Relaxed structures from a DFT study of W on Al's site at the coherent twin boundary on (111) in Al (Fm-3m)

They can include metastable forms, forms that only their symmetry keeps from distorting, and reference structures, such as a clean host or a free molecule. Many lattices were held, and may come from another functional. Learned potentials proposed many of the starting structures, and made any amorphous part.

A periodic cell with the fault and a point defect at one site (191 Al and 1 W atoms), relaxed in r2SCAN:
192
Lattice="8.4618 -4.8854 0 0 9.7708 0 0 0 36.9409" pbc="T T T"
Al 1.387 -0.801 2.215
Al 0 1.601 2.215
Al 7.075 4.085 2.215
Al 5.592 -3.229 2.27
Al 7.049 -0.856 2.253
Al 4.196 -0.791 2.253
Al 5.679 1.647 2.253
Al 2.869 1.657 2.27
Al 1.413 4.029 2.253
Al 4.266 4.094 2.253
Al 0 6.457 2.27
Al 2.783 6.532 2.253
Al 7.046 -4.068 4.528
Al 1.416 0.817 4.528
Al 0 8.136 4.528
Al 2.811 -1.623 4.57
Al 5.63 -1.623 4.568
Al 4.241 0.822 4.568
Al 7.053 0.802 4.568
Al 0 3.246 4.57
Al 2.832 3.262 4.568
Al 5.65 3.262 4.57
Al 1.409 5.687 4.568
Al 4.221 5.707 4.568
Al 0 0 6.839
Al 4.228 -2.441 6.865
Al 7.051 -2.447 6.863
Al 2.818 0.003 6.863
Al 5.641 0 6.872
Al 1.411 2.439 6.863
Al 4.234 2.445 6.865
Al 7.055 2.444 6.863
Al 0 4.882 6.865
Al 2.821 4.885 6.872
Al 5.644 4.888 6.863
Al 1.406 7.329 6.863
Al 5.642 -3.257 9.189
Al 1.41 -0.814 9.186
Al 4.23 -0.815 9.188
Al 7.052 -0.815 9.188
Al 0 1.628 9.186
Al 2.82 1.628 9.189
Al 5.641 1.629 9.188
Al 1.41 4.071 9.188
Al 4.231 4.071 9.188
Al 7.052 4.071 9.186
Al 0 6.515 9.189
Al 2.821 6.515 9.188
Al 4.23 -2.442 11.51
Al 7.05 -2.44 11.509
Al 0 0 11.516
Al 2.824 -0.001 11.509
Al 5.641 0 11.512
Al 1.411 2.446 11.509
Al 4.231 2.443 11.51
Al 7.049 2.44 11.509
Al 0 4.885 11.51
Al 2.821 4.885 11.512
Al 5.638 4.885 11.509
Al 1.412 7.326 11.509
Al 7.049 -4.07 13.813
Al 2.821 -1.629 13.813
Al 5.641 -1.629 13.812
Al 1.412 0.815 13.813
Al 4.231 0.815 13.812
Al 7.052 0.814 13.812
Al 0 3.258 13.813
Al 2.821 3.257 13.812
Al 5.64 3.256 13.813
Al 1.41 5.7 13.812
Al 4.231 5.7 13.812
Al 0 8.14 13.813
Al 5.64 -3.256 16.122
Al 1.41 -0.814 16.121
Al 4.23 -0.814 16.122
Al 7.051 -0.815 16.122
Al 0 1.628 16.121
Al 2.822 1.629 16.122
Al 5.642 1.629 16.122
Al 1.41 4.071 16.122
Al 4.231 4.071 16.122
Al 7.052 4.071 16.121
Al 0 6.513 16.122
Al 2.82 6.514 16.122
Al 4.231 -2.443 18.427
Al 7.052 -2.443 18.427
Al 0 0 18.427
Al 2.82 0 18.427
Al 5.641 0 18.427
Al 1.41 2.442 18.427
Al 4.231 2.443 18.427
Al 7.052 2.443 18.427
Al 0 4.885 18.427
Al 2.821 4.885 18.427
Al 5.642 4.885 18.427
Al 1.41 7.329 18.427
Al 7.052 -4.071 20.733
Al 2.822 -1.629 20.732
Al 5.642 -1.629 20.732
Al 1.41 0.814 20.733
Al 4.23 0.814 20.732
Al 7.051 0.815 20.732
Al 0 3.258 20.732
Al 2.82 3.257 20.732
Al 5.64 3.256 20.732
Al 1.41 5.7 20.732
Al 4.231 5.699 20.732
Al 0 8.143 20.733
Al 5.64 -3.256 23.041
Al 1.412 -0.815 23.041
Al 4.231 -0.815 23.041
Al 7.052 -0.814 23.041
Al 0 1.631 23.041
Al 2.821 1.629 23.041
Al 5.641 1.629 23.041
Al 1.41 4.071 23.041
Al 4.231 4.071 23.041
Al 7.049 4.07 23.041
Al 0 6.513 23.041
Al 2.821 6.514 23.041
Al 4.231 -2.443 25.344
Al 7.049 -2.44 25.345
Al 0 0 25.338
Al 2.824 0.001 25.345
Al 5.641 0 25.342
Al 1.412 2.445 25.345
Al 4.23 2.442 25.344
Al 7.05 2.44 25.345
Al 0 4.886 25.344
Al 2.821 4.885 25.342
Al 5.638 4.886 25.345
Al 1.411 7.325 25.345
Al 7.052 -4.071 27.668
Al 2.82 -1.628 27.664
Al 5.641 -1.629 27.666
Al 1.41 0.814 27.668
Al 4.23 0.815 27.666
Al 7.052 0.815 27.666
Al 0 3.256 27.664
Al 2.821 3.256 27.666
Al 5.642 3.257 27.664
Al 1.41 5.7 27.666
Al 4.231 5.7 27.666
Al 0 8.142 27.668
Al 4.234 -2.445 29.989
Al 7.055 -2.444 29.991
Al 0 0 30.015
Al 2.818 -0.003 29.991
Al 5.641 0 29.982
Al 1.406 2.442 29.991
Al 4.228 2.441 29.989
Al 7.051 2.447 29.991
Al 0 4.889 29.989
Al 2.821 4.885 29.982
Al 5.644 4.883 29.991
Al 1.411 7.332 29.991
Al 5.65 -3.262 32.283
Al 1.416 -0.817 32.326
Al 4.241 -0.822 32.286
Al 7.053 -0.802 32.286
Al 0 1.635 32.326
Al 2.811 1.623 32.283
Al 5.63 1.623 32.286
Al 1.409 4.084 32.286
Al 4.221 4.064 32.286
Al 7.046 4.068 32.326
Al 0 6.524 32.283
Al 2.832 6.509 32.286
Al 7.075 -4.085 34.639
Al 2.869 -1.657 34.584
Al 5.679 -1.647 34.601
Al 1.387 0.801 34.639
Al 4.196 0.791 34.601
Al 7.049 0.856 34.601
Al 2.783 3.238 34.601
Al 5.592 3.229 34.584
Al 0 3.313 34.584
Al 1.413 5.742 34.601
Al 4.266 5.676 34.601
Al 0 8.17 34.639
Al 7.075 -2.484 36.897
Al 4.231 -2.443 36.897
W 0 0 36.897
Al 2.773 0 36.897
Al 5.641 0 36.897
Al 1.387 2.402 36.897
Al 4.231 2.443 36.897
Al 7.075 2.484 36.897
Al 0 4.885 36.897
Al 2.821 4.885 36.897
Al 5.688 4.885 36.897
Al 1.387 7.369 36.897
